Relaxed point defects in TcMo7Si8Ge8 (I4mm)

Each is one defect in a periodic cell, named by the atoms that it adds and removes. Nearby atoms may have rearranged, and its site needn't be the most stable one. Unless it was free, the lattice is the bulk crystal's, which may come from another functional.

One interstitial H atom (Ge16HMo14Si16Tc2), relaxed in r2SCAN with the lattice free:
49
Lattice="6.5136 6.5173 -0.0001 6.5193 -6.523 0.0003 3.2595 -3.2613 -8.0323" pbc="T T T"
Si 8.181 -8.177 -7.397
Si 8.175 -4.899 -7.398
Si 11.386 -4.935 -7.399
Si 4.893 -1.653 -7.411
Si 8.15 -1.656 -7.411
Si 11.381 -1.658 -7.397
Si 8.172 1.586 -7.401
Si 11.383 1.621 -7.4
Tc 9.78 -3.285 -6.155
Tc 9.777 3.234 -6.154
Mo 9.782 -6.548 -6.116
Mo 6.522 -3.284 -6.118
Mo 13.038 -3.29 -6.129
Mo 6.52 -0.027 -6.119
Mo 9.779 -0.028 -6.116
Mo 13.037 -0.026 -6.13
Ge 8.152 -4.915 -4.785
Ge 11.408 -4.911 -4.786
Ge 4.892 -1.655 -4.79
Ge 8.151 -1.663 -4.79
Ge 11.411 -1.664 -4.788
Ge 14.664 -1.66 -4.789
Ge 8.147 1.609 -4.791
Ge 11.408 1.604 -4.791
Ge 6.522 -3.285 -3.3
Ge 9.779 -3.289 -3.279
Ge 3.263 -0.022 -3.296
Ge 6.521 -0.026 -3.294
Ge 9.778 -0.04 -3.318
Ge 13.037 -0.028 -3.293
Ge 6.519 3.234 -3.299
Ge 9.778 3.246 -3.303
Mo 8.147 -4.918 -1.957
Mo 4.895 -1.654 -1.956
Mo 8.148 -1.654 -1.956
Mo 11.411 -1.655 -1.957
Mo 4.895 1.604 -1.957
Mo 8.138 1.602 -1.964
Mo 11.417 1.601 -1.964
Mo 8.146 4.864 -1.957
H 9.778 1.596 -1.108
Si 6.524 -3.286 -0.664
Si 9.78 -3.298 -0.668
Si 3.262 -0.014 -0.662
Si 6.518 -0.024 -0.67
Si 13.039 -0.027 -0.67
Si 6.517 3.233 -0.664
Si 3.264 -3.138 -0.636
Si 9.779 -0.174 -0.628
